Relaxed crystal structures

Li3Nb4O8 (P-3m1), relaxed in r2SCAN:
{"group": "P-3m1", "cell": {"a": 2.927, "c": 20.568}, "sites": [["Li", "1a", 0, 0, 0], ["Li", "2c", 0, 0, 0.2541], ["Nb", "2d", "1/3", "2/3", 0.8736], ["Nb", "2d", "1/3", "2/3", 0.3801], ["O", "2d", "1/3", "2/3", 0.0624], ["O", "2d", "1/3", "2/3", 0.19], ["O", "2d", "1/3", "2/3", 0.6848], ["O", "2d", "1/3", "2/3", 0.5643]]}

K4Nb6O13 (I4/mmm), relaxed in r2SCAN:
{"group": "I4/mmm", "cell": {"a": 4.057, "c": 38.798}, "sites": [["K", "4e", 0, 0, 0.3867], ["K", "4e", 0, 0, 0.2837], ["Nb", "4c", 0, 0.5, 0], ["Nb", "4e", 0, 0, 0.0597], ["Nb", "4e", 0, 0, 0.1666], ["O", "2b", 0, 0, 0.5], ["O", "8g", 0, 0.5, 0.0552], ["O", "4e", 0, 0, 0.1078], ["O", "8g", 0, 0.5, 0.162], ["O", "4e", 0, 0, 0.2133]]}
